Relaxed surfaces of TaMoNiBe3 (R3m)

Miller indices refer to the conventional cell with roughly a = 4.6 Å, c = 11.1 Å. A slab's termination, or an adsorbate's site, needn't be the most stable one. Unless it was free, the lattice is the bulk crystal's, which may come from another functional.

A (0001) slab (12 Be, 4 Mo, 4 Ni and 4 Ta atoms), relaxed in r2SCAN with the first 8 atoms held:
24
Lattice="4.5996 0 0 -2.2998 3.9834 0 0 0 28.1934" pbc="T T F"
Mo 0 2.656 12.463
Ni 0 0 12.937
Ta 2.3 1.328 13.422
Be 0 1.336 14.771
Be -1.143 3.315 14.771
Be 1.143 3.315 14.771
Mo 2.3 1.328 16.124
Ni 0 2.656 16.598
Be -1.13 2.003 7.617
Be 1.13 2.003 7.617
Be 0 3.96 7.617
Mo 0 0 8.697
Ni 2.3 1.328 9.296
Ta 0 2.656 9.76
Be 1.135 0.655 11.104
Be 3.465 0.655 11.104
Be 2.3 2.673 11.104
Ta 0 0 17.073
Be 2.3 0 18.454
Be -1.15 1.992 18.454
Be 1.15 1.992 18.454
Mo 0 0 19.727
Ni 2.3 1.328 20.317
Ta 0 2.656 20.646

A (10-11) slab (12 Be, 4 Mo, 4 Ni and 4 Ta atoms), relaxed in r2SCAN with the first 8 atoms held:
24
Lattice="4.5225 0 0 -2.1835 3.9605 0 0 0 28.4653" pbc="T T F"
Be 1.245 1.936 11.662
Mo 3.501 0.603 12.116
Be 1.245 0.608 13.523
Ni 0.154 2.58 13.526
Be 2.408 2.576 13.523
Ta 3.505 0.601 14.939
Be -0.938 3.225 15.407
Mo 1.318 1.893 15.861
Ta 1.175 1.977 7.558
Be 3.459 0.628 7.915
Mo -1.019 3.273 8.436
Be 0.06 1.294 9.775
Ni 2.33 1.295 9.772
Be 1.235 3.284 9.775
Ta -1.018 3.272 11.194
Be -0.934 1.909 17.268
Ni -2.032 3.871 17.264
Be 0.216 3.856 17.268
Ta 1.319 1.892 18.666
Be 3.615 0.536 19.112
Mo -0.864 3.181 19.694
Be 0.208 1.198 20.879
Ni 2.465 1.215 20.891
Be 1.391 3.2 20.879

A (02-21) slab (18 Be, 6 Mo, 6 Ni and 6 Ta atoms), relaxed in r2SCAN with the first 12 atoms held:
36
Lattice="4.5996 0 0 -2.2998 7.4409 0 0 0 25.9205" pbc="T T F"
Ni 0 6.732 11.369
Ta 2.3 3.37 12.109
Be 0 4.699 12.342
Be 1.143 0.977 12.354
Be 3.457 0.977 12.354
Mo 2.3 6.028 12.591
Ni 0 2.656 13.329
Ta 0 6.735 14.069
Be 0 0.623 14.302
Be -1.157 4.342 14.314
Be 1.157 4.342 14.314
Mo 2.3 1.952 14.551
Ni 2.3 7.43 7.653
Ta 0 4.068 8.346
Be 1.167 1.645 8.503
Be 3.433 1.645 8.503
Be 2.3 5.38 8.488
Mo 0 6.642 8.668
Ni 2.3 3.357 9.28
Ta 2.3 7.393 10.17
Be 2.3 1.339 10.41
Be -1.132 5.034 10.414
Be 1.132 5.034 10.414
Mo 0 2.668 10.608
Ni 2.3 6.038 15.297
Ta 0 2.643 16.007
Be 1.162 0.298 16.223
Be 3.438 0.298 16.223
Be 2.3 4.009 16.229
Mo 0 5.33 16.583
Ni 2.3 1.96 17.355
Ta 2.3 6.144 17.91
Be 1.149 3.674 18.05
Be 3.451 3.674 18.05
Be 0 7.343 18.067
Mo 0 1.245 18.259

A (01-12) slab (15 Be, 5 Mo, 5 Ni and 5 Ta atoms), relaxed in r2SCAN with the first 12 atoms held:
30
Lattice="4.5225 0 0 0 4.5996 0 0 0 30.2052" pbc="T T F"
Mo 1.318 2.3 12.261
Be 3.584 1.157 13.082
Be 3.584 3.443 13.082
Ta 1.321 0 13.899
Be 0.224 2.3 14.685
Ni 2.493 2.3 14.689
Mo 3.657 0 15.485
Be 1.401 1.143 16.307
Be 1.401 3.457 16.307
Ta 3.66 2.3 17.123
Ni 0.31 0 17.913
Be 2.563 0 17.909
Ta 1.246 0 7.639
Ni 2.281 2.3 8.219
Be 0.024 2.3 8.293
Mo 3.52 0 9.036
Be 1.242 1.141 9.867
Be 1.242 3.459 9.867
Ta 3.499 2.3 10.689
Ni 0.145 0 11.475
Be 2.404 0 11.462
Mo 1.477 2.3 18.729
Be 3.706 1.175 19.529
Be 3.706 3.425 19.529
Ta 1.407 0 20.31
Be 0.348 2.3 21.085
Ni 2.655 2.3 21.258
Mo 3.741 0 21.871
Be 1.48 1.088 22.555
Be 1.48 3.512 22.555

A (01-15) slab (18 Be, 6 Mo, 6 Ni and 6 Ta atoms), relaxed in r2SCAN with the first 12 atoms held:
36
Lattice="4.5996 0 0 2.2998 7.5814 0 0 0 25.7052" pbc="T T F"
Be 4.6 3.266 11.297
Ta 2.3 6.701 12.042
Be 1.157 1.511 12.264
Be 3.443 1.511 12.264
Ni 4.6 5.304 12.259
Mo 2.3 3.912 12.485
Be 4.6 7.359 13.22
Ta 4.6 3.212 13.966
Ni 2.3 1.815 14.183
Be 3.443 5.604 14.188
Be 5.757 5.604 14.188
Mo 4.6 0.424 14.408
Be 2.3 2.737 7.688
Ta 4.6 5.94 8.258
Ni 2.3 4.736 8.4
Be 1.152 0.965 8.506
Be 3.448 0.965 8.506
Mo 4.6 3.298 8.661
Be 2.3 6.751 9.367
Ta 2.3 2.608 10.118
Be 3.468 4.985 10.331
Be 5.731 4.985 10.331
Ni 4.6 1.184 10.351
Mo 4.6 7.344 10.486
Be 2.3 3.861 15.176
Ta 4.6 7.347 15.915
Be 1.149 2.117 16.106
Be 3.451 2.117 16.106
Ni 2.3 5.914 16.146
Mo 4.6 4.479 16.426
Be 4.6 0.419 17.046
Ta 2.3 3.765 17.77
Be 3.489 6.25 17.916
Be 5.71 6.25 17.916
Ni 4.6 2.376 18.021
Mo 2.3 1.119 18.141

A (11-23) slab (18 Be, 6 Mo, 6 Ni and 6 Ta atoms), relaxed in r2SCAN with the first 12 atoms held:
36
Lattice="4.5225 0 0 -2.1835 7.6157 0 0 0 25.865" pbc="T T F"
Mo 1.318 0.984 11.345
Be 3.584 2.367 11.605
Be 0.224 6.178 11.593
Ni 2.493 6.179 11.597
Ta 1.321 3.761 11.855
Be 3.584 0.297 12.573
Mo -0.866 4.433 13.292
Be 0.224 2.01 13.541
Ni 2.493 2.012 13.545
Be 1.401 5.816 13.552
Ta -0.862 7.21 13.802
Be 1.401 3.745 14.52
Mo 3.486 1.658 7.592
Ni 0.135 6.88 7.737
Be 1.316 3.051 7.819
Be 2.425 6.856 7.814
Ta -0.958 4.383 7.997
Be 1.25 1.024 8.668
Mo 1.357 5.148 9.33
Ni 0.153 2.735 9.663
Be 2.398 2.721 9.66
Be -0.936 6.533 9.668
Ta 3.523 0.352 9.882
Be -0.931 4.466 10.615
Mo 3.641 0.243 15.303
Be 1.384 1.639 15.49
Ni 0.298 5.48 15.51
Be 2.561 5.463 15.477
Ta 3.647 3.05 15.738
Be -0.811 7.193 16.468
Mo 1.494 3.778 17.191
Be 2.496 1.402 17.394
Be -0.839 5.094 17.371
Ni 0.274 1.316 17.462
Ta 1.456 6.539 17.567
Be -0.731 3.062 18.181
